Relaxed crystal structures

Tm6TaO12 (R-3), relaxed in r2SCAN:
{"group": "R-3", "cell": {"a": 9.629, "c": 9.129}, "sites": [["Tm", "18f", 0.0472, 0.2594, 0.6486], ["Ta", "3a", 0, 0, 0], ["O", "18f", 0.0352, 0.2212, 0.3992], ["O", "18f", 0.0379, 0.1937, 0.8873]]}

TaReSi4 (P4/mmm), relaxed in r2SCAN:
{"group": "P4/mmm", "cell": {"a": 3.223, "c": 7.875}, "sites": [["Ta", "1a", 0, 0, 0], ["Re", "1d", 0.5, 0.5, 0.5], ["Si", "2h", 0.5, 0.5, 0.1684], ["Si", "2g", 0, 0, 0.3338]]}

TaMo2Si6 (C222), relaxed in r2SCAN:
{"group": "C222", "cell": {"a": 4.678, "b": 8.05, "c": 6.53}, "sites": [["Ta", "2a", 0, 0, 0], ["Mo", "4k", 0.25, 0.25, 0.3346], ["Si", "4g", 0, 0.3375, 0], ["Si", "8l", 0.2413, 0.5821, 0.3348]]}

Ta2MoSi6 (C222), relaxed in r2SCAN:
{"group": "C222", "cell": {"a": 4.702, "b": 8.242, "c": 6.523}, "sites": [["Mo", "2a", 0, 0, 0], ["Ta", "4k", 0.25, 0.25, 0.3356], ["Si", "4g", 0, 0.3399, 0], ["Si", "8l", 0.2408, 0.5777, 0.3311]]}

TaNbMoSi6 (P2), relaxed in r2SCAN:
{"group": "P2", "cell": {"a": 4.748, "b": 6.531, "c": 4.749, "beta": 120.57}, "sites": [["Mo", "1a", 0, 0, 0], ["Ta", "1b", 0, 0.3334, 0.5], ["Nb", "1c", 0.5, 0.6637, 0], ["Si", "2e", 0.6591, -0.001, 0.3391], ["Si", "2e", 0.6623, 0.3301, 0.8188], ["Si", "2e", 0.8184, 0.6678, 0.6631]]}

TaVMoSi6 (P2), relaxed in r2SCAN:
{"group": "P2", "cell": {"a": 4.681, "b": 6.448, "c": 4.64, "beta": 120.14}, "sites": [["Mo", "1a", 0, 0, 0], ["Ta", "1b", 0, 0.3337, 0.5], ["V", "1c", 0.5, 0.665, 0], ["Si", "2e", 0.6565, -0.0062, 0.3316], ["Si", "2e", 0.6589, 0.3368, 0.8227], ["Si", "2e", 0.8165, 0.6683, 0.6618]]}

TaV2Si6 (C222), relaxed in revTPSS:
{"group": "C222", "cell": {"a": 4.629, "b": 7.949, "c": 6.404}, "sites": [["Ta", "2a", 0, 0, 0], ["V", "4k", 0.25, 0.25, 0.3308], ["Si", "4g", 0, 0.338, 0], ["Si", "8l", 0.2387, 0.584, 0.3398]]}

Ta2VSi6 (C222), relaxed in revTPSS:
{"group": "C222", "cell": {"a": 4.658, "b": 8.16, "c": 6.481}, "sites": [["V", "2a", 0, 0, 0], ["Ta", "4k", 0.25, 0.25, 0.3361], ["Si", "4g", 0, 0.3409, 0], ["Si", "8l", 0.2441, 0.5775, 0.3266]]}

Ta3VMo2Si12 (C222), no spin, relaxed in r2SCAN:
{"group": "C222", "cell": {"a": 4.687, "b": 8.127, "c": 12.988}, "sites": [["V", "2a", 0, 0, 0], ["Mo", "4k", 0.25, 0.25, 0.165], ["Ta", "4k", 0.25, 0.25, 0.6685], ["Ta", "2d", 0, 0, 0.5], ["Si", "4g", 0, 0.339, 0], ["Si", "8l", 0.248, 0.5778, 0.1618], ["Si", "8l", 0.2382, 0.5812, 0.6697], ["Si", "4h", 0, 0.3412, 0.5]]}

Ta3VMo2Si12 (C222), relaxed in r2SCAN:
{"group": "C222", "cell": {"a": 4.689, "b": 8.126, "c": 12.986}, "sites": [["V", "2a", 0, 0, 0], ["Mo", "4k", 0.25, 0.25, 0.1654], ["Ta", "4k", 0.25, 0.25, 0.6687], ["Ta", "2d", 0, 0, 0.5], ["Si", "4g", 0, 0.3387, 0], ["Si", "8l", 0.248, 0.5774, 0.1619], ["Si", "8l", 0.2375, 0.5808, 0.6694], ["Si", "4h", 0, 0.3413, 0.5]]}

TaNbMoSi6 (P3112), relaxed in r2SCAN:
{"group": "P3_112", "cell": {"a": 8.194, "c": 6.539}, "sites": [["Mo", "3a", 0.5001, 0.4999, "1/3"], ["Ta", "3a", 0.8329, 0.1671, "1/3"], ["Nb", "3a", 0.167, 0.833, "1/3"], ["Si", "6c", 0.0006, 0.1604, 0.0002], ["Si", "6c", 0.6657, 0.4919, 0.0009], ["Si", "6c", 0.3339, 0.8264, -0.0011]]}

TaNbMoSi6 (P2/m), relaxed in r2SCAN:
{"group": "P2/m", "cell": {"a": 4.704, "b": 13.283, "c": 4.707, "beta": 120.37}, "sites": [["Mo", "1a", 0, 0, 0], ["Mo", "1b", 0, 0.5, 0], ["Ta", "2k", 0, 0.1705, 0.5], ["Nb", "2j", 0.5, 0.329, 0], ["Si", "2m", 0.6658, 0, 0.3313], ["Si", "2n", 0.6677, 0.5, 0.3332], ["Si", "4o", 0.663, 0.1655, 0.8146], ["Si", "4o", 0.8144, 0.3347, 0.6628]]}

TaNbMoSi6 (C222), relaxed in r2SCAN:
{"group": "C222", "cell": {"a": 4.741, "b": 8.176, "c": 13.08}, "sites": [["Mo", "4k", 0.25, 0.25, 0.9172], ["Nb", "4k", 0.25, 0.25, 0.4151], ["Ta", "4i", 0, 0, 0.2486], ["Si", "8l", 0.2395, 0.5833, 0.9178], ["Si", "8l", 0.2378, 0.5793, 0.4166], ["Si", "8l", -0.0047, 0.3402, 0.2483]]}
